Relaxed surfaces of WSe2 (P63/mmc)

Miller indices refer to the conventional cell with roughly a = 3.3 Å, c = 13.0 Å. A slab's termination, or an adsorbate's site, needn't be the most stable one. Unless it was free, the lattice is the bulk crystal's, which may come from another functional.

A (0001) slab (4 Se and 2 W atoms), relaxed in RPBE:
6
Lattice="3.236 0 0 -1.618 2.8025 0 0 0 24.3967" pbc="T T F"
Se 0 1.868 6.024
W 1.618 0.934 7.745
Se 0 1.868 9.466
Se 1.618 0.934 14.931
W 0 1.868 16.652
Se 1.618 0.934 18.373

A (0001) slab with H added as an adsorbate (1 H, 12 Se and 6 W atoms, net moment 0.8 μB), relaxed in RPBE with the first 9 atoms held:
19
Lattice="0 5.6049 0 -4.854 2.8025 0 0 0 24.3967" pbc="T T F"
Se -3.236 1.868 4.774
Se 0 1.868 4.774
Se -1.618 4.671 4.774
W -1.618 0.934 6.495
W -3.236 3.737 6.495
W 0 3.737 6.495
Se -3.236 1.868 8.216
Se 0 1.868 8.216
Se -1.618 4.671 8.216
Se -1.692 0.988 13.692
Se -3.324 3.814 13.688
Se -0.1 3.79 13.688
W -3.326 1.929 15.365
W -0.083 1.913 15.436
W -1.687 4.736 15.433
Se -3.296 3.763 17.13
Se -0.045 3.795 17.135
Se -1.62 0.944 17.267
H -0.53 5.895 18.286

A (0001) slab with H added as an adsorbate (1 H, 12 Se and 6 W atoms), relaxed in RPBE with the first 9 atoms held:
19
Lattice="0 5.6049 0 -4.854 2.8025 0 0 0 24.3967" pbc="T T F"
Se -3.236 1.868 4.774
Se 0 1.868 4.774
Se -1.618 4.671 4.774
W -1.618 0.934 6.495
W -3.236 3.737 6.495
W 0 3.737 6.495
Se -3.236 1.868 8.216
Se 0 1.868 8.216
Se -1.618 4.671 8.216
Se -1.517 0.953 13.593
Se -4.753 6.557 13.593
Se -3.135 3.755 13.883
W -0.106 2.006 15.431
W -1.311 4.808 15.43
W -3.135 7.253 15.431
Se -3.135 3.755 16.833
Se -1.517 0.952 17.28
Se -4.754 6.557 17.28
H -3.128 3.759 18.331

A (0001) slab with H added as an adsorbate (1 H, 12 Se and 6 W atoms), relaxed in RPBE with the first 9 atoms held:
19
Lattice="0 5.6049 0 -4.854 2.8025 0 0 0 24.3967" pbc="T T F"
Se -3.236 1.868 4.774
Se 0 1.868 4.774
Se -1.618 4.671 4.774
W -1.618 0.934 6.495
W -3.236 3.737 6.495
W 0 3.737 6.495
Se -3.236 1.868 8.216
Se 0 1.868 8.216
Se -1.618 4.671 8.216
Se -4.803 6.474 13.569
Se -3.199 3.636 13.652
Se -1.525 6.461 13.711
W -1.527 4.499 15.383
W -4.724 4.719 15.389
W -3.262 7.354 15.379
Se -1.565 6.456 17.069
Se -3.115 3.598 17.152
H -4.52 5.046 17.21
Se -4.819 6.687 17.294

A (0001) slab with H added as an adsorbate (1 H, 12 Se and 6 W atoms), relaxed in RPBE with the first 9 atoms held:
19
Lattice="0 5.6049 0 -4.854 2.8025 0 0 0 24.3967" pbc="T T F"
Se -3.236 1.868 4.774
Se 0 1.868 4.774
Se -1.618 4.671 4.774
W -1.618 0.934 6.495
W -3.236 3.737 6.495
W 0 3.737 6.495
Se -3.236 1.868 8.216
Se 0 1.868 8.216
Se -1.618 4.671 8.216
Se -3.211 3.762 13.58
Se -1.586 0.954 13.74
Se -4.831 6.574 13.739
W -3.174 1.998 15.455
H -4.803 2.843 15.455
W -1.745 4.609 15.455
W -4.72 4.677 15.455
Se -1.586 0.954 17.171
Se -4.831 6.573 17.171
Se -3.211 3.762 17.33

A (0001) slab with H added as an adsorbate (1 H, 16 Se and 8 W atoms, net moment 1 μB), relaxed in r2SCAN with the first 12 atoms held:
25
Lattice="6.472 0 0 -3.236 5.6049 0 0 0 24.3512" pbc="T T F"
Se 0 1.868 5.769
Se 3.236 1.868 5.769
Se -1.618 4.671 5.769
Se 1.618 4.671 5.769
W 1.618 0.934 7.458
W 4.854 0.934 7.458
W 0 3.737 7.458
W 3.236 3.737 7.458
Se 0 1.868 9.149
Se 3.236 1.868 9.149
Se -1.618 4.671 9.149
Se 1.618 4.671 9.149
Se 1.637 0.947 12.701
Se 4.907 0.941 12.681
Se 0.009 3.744 12.723
Se 3.267 3.782 12.681
W 3.275 1.893 14.311
W 0.029 1.864 14.42
W -1.609 4.701 14.42
W 1.626 4.677 14.394
Se 4.829 0.95 16.062
Se 0.017 3.748 16.094
Se 3.236 3.71 16.062
Se 1.557 0.901 16.23
H 0.494 0.287 17.227

A (0001) slab with H added as an adsorbate (1 H, 16 Se and 8 W atoms), relaxed in r2SCAN with the first 12 atoms held:
25
Lattice="6.472 0 0 -3.236 5.6049 0 0 0 24.3512" pbc="T T F"
Se 0 1.868 5.769
Se 3.236 1.868 5.769
Se -1.618 4.671 5.769
Se 1.618 4.671 5.769
W 1.618 0.934 7.458
W 4.854 0.934 7.458
W 0 3.737 7.458
W 3.236 3.737 7.458
Se 0 1.868 9.149
Se 3.236 1.868 9.149
Se -1.618 4.671 9.149
Se 1.618 4.671 9.149
Se 4.868 0.924 12.624
Se 0.031 3.754 12.626
Se 3.235 3.754 12.624
Se 1.632 0.942 12.75
W -0.087 1.934 14.362
W 3.351 1.934 14.362
W -1.604 4.562 14.362
W 1.634 4.679 14.364
Se 1.632 0.942 15.847
Se 4.867 0.918 16.107
Se 0.036 3.757 16.105
Se 3.229 3.756 16.107
H 1.624 0.937 17.338

A (0001) slab with H added as an adsorbate (1 H, 16 Se and 8 W atoms), relaxed in r2SCAN with the first 12 atoms held:
25
Lattice="6.472 0 0 -3.236 5.6049 0 0 0 24.3512" pbc="T T F"
Se 0 1.868 5.769
Se 3.236 1.868 5.769
Se -1.618 4.671 5.769
Se 1.618 4.671 5.769
W 1.618 0.934 7.458
W 4.854 0.934 7.458
W 0 3.737 7.458
W 3.236 3.737 7.458
Se 0 1.868 9.149
Se 3.236 1.868 9.149
Se -1.618 4.671 9.149
Se 1.618 4.671 9.149
Se 4.845 0.929 12.602
Se 1.609 0.954 12.771
Se -0.002 3.728 12.776
Se 3.221 3.729 12.776
W -0.133 1.793 14.438
W 3.352 1.794 14.438
W -1.627 4.686 14.448
W 1.611 4.803 14.437
Se 1.61 1.09 16.148
Se 0.047 3.703 16.1
Se 3.173 3.704 16.102
H -1.621 4.987 16.214
Se 4.846 0.923 16.274

A (0001) slab with H added as an adsorbate (1 H, 16 Se and 8 W atoms), relaxed in r2SCAN with the first 12 atoms held:
25
Lattice="6.472 0 0 -3.236 5.6049 0 0 0 24.3512" pbc="T T F"
Se 0 1.868 5.769
Se 3.236 1.868 5.769
Se -1.618 4.671 5.769
Se 1.618 4.671 5.769
W 1.618 0.934 7.458
W 4.854 0.934 7.458
W 0 3.737 7.458
W 3.236 3.737 7.458
Se 0 1.868 9.149
Se 3.236 1.868 9.149
Se -1.618 4.671 9.149
Se 1.618 4.671 9.149
Se 0.007 3.74 12.601
Se 1.638 0.944 12.683
Se 4.852 0.943 12.681
Se 3.244 3.729 12.681
H 0.007 0.003 14.385
W 3.247 1.874 14.384
W 0.008 1.96 14.386
W -1.534 4.63 14.386
W 1.549 4.63 14.386
Se 1.638 0.945 16.085
Se 4.851 0.943 16.087
Se 3.244 3.728 16.087
Se 0.008 3.74 16.17

A (0001) slab with CO added as an adsorbate (1 C, 1 O, 16 Se and 8 W atoms), relaxed in r2SCAN with the first 12 atoms held:
26
Lattice="6.472 0 0 -3.236 5.6049 0 0 0 24.3512" pbc="T T F"
Se 0 1.868 5.769
Se 3.236 1.868 5.769
Se -1.618 4.671 5.769
Se 1.618 4.671 5.769
W 1.618 0.934 7.458
W 4.854 0.934 7.458
W 0 3.737 7.458
W 3.236 3.737 7.458
Se 0 1.868 9.149
Se 3.236 1.868 9.149
Se -1.618 4.671 9.149
Se 1.618 4.671 9.149
Se 1.618 0.929 12.697
Se 4.855 0.929 12.698
Se 0.001 3.731 12.698
Se 3.237 3.732 12.697
W 0.001 1.863 14.389
W 3.236 1.863 14.388
W -1.618 4.666 14.388
W 1.619 4.666 14.388
Se 1.619 0.929 16.079
Se 4.854 0.929 16.077
Se 0.001 3.732 16.077
Se 3.237 3.731 16.078
C -0.363 2.101 19.452
O -1.237 2.66 19.89

A (0001) slab (16 Se and 8 W atoms), relaxed in HSE06+D4 with the first 12 atoms held:
24
Lattice="6.472 0 0 -3.236 5.6049 0 0 0 24.3512" pbc="T T F"
Se 0 1.868 5.769
Se 3.236 1.868 5.769
Se -1.618 4.671 5.769
Se 1.618 4.671 5.769
W 1.618 0.934 7.458
W 4.854 0.934 7.458
W 0 3.737 7.458
W 3.236 3.737 7.458
Se 0 1.868 9.149
Se 3.236 1.868 9.149
Se -1.618 4.671 9.149
Se 1.618 4.671 9.149
Se 1.618 0.934 12.19
Se 4.854 0.934 12.19
Se 0 3.737 12.19
Se 3.236 3.737 12.19
W 0 1.868 13.862
W 3.236 1.868 13.862
W -1.618 4.671 13.862
W 1.618 4.671 13.862
Se 1.618 0.934 15.535
Se 4.854 0.934 15.535
Se 0 3.737 15.535
Se 3.236 3.737 15.535

A (0001) slab with CO added as an adsorbate (1 C, 1 O, 16 Se and 8 W atoms), relaxed in HSE06+D4 with the first 12 atoms held:
26
Lattice="6.472 0 0 -3.236 5.6049 0 0 0 24.3512" pbc="T T F"
Se 0 1.868 5.769
Se 3.236 1.868 5.769
Se -1.618 4.671 5.769
Se 1.618 4.671 5.769
W 1.618 0.934 7.458
W 4.854 0.934 7.458
W 0 3.737 7.458
W 3.236 3.737 7.458
Se 0 1.868 9.149
Se 3.236 1.868 9.149
Se -1.618 4.671 9.149
Se 1.618 4.671 9.149
Se 1.61 0.94 12.195
Se 4.847 0.941 12.196
Se -0.008 3.742 12.196
Se 3.229 3.742 12.195
W -0.007 1.874 13.87
W 3.227 1.875 13.868
W -1.627 4.678 13.868
W 1.611 4.676 13.867
Se 1.611 0.94 15.544
Se 4.845 0.939 15.539
Se -0.007 3.745 15.539
Se 3.228 3.743 15.542
C -0.583 2.214 18.685
O -1.493 2.737 19.083
